Relaxed crystal structures

NbCo3B2 (P6422), no spin, relaxed in PBE:
{"group": "P6_422", "cell": {"a": 4.801, "c": 8.83}, "sites": [["Nb", "3a", 0, 0, 0], ["Co", "3d", 0.5, 0, 0.5], ["Co", "6f", 0.5, 0, 0.1996], ["B", "6i", 0.3835, 0.767, 0]]}
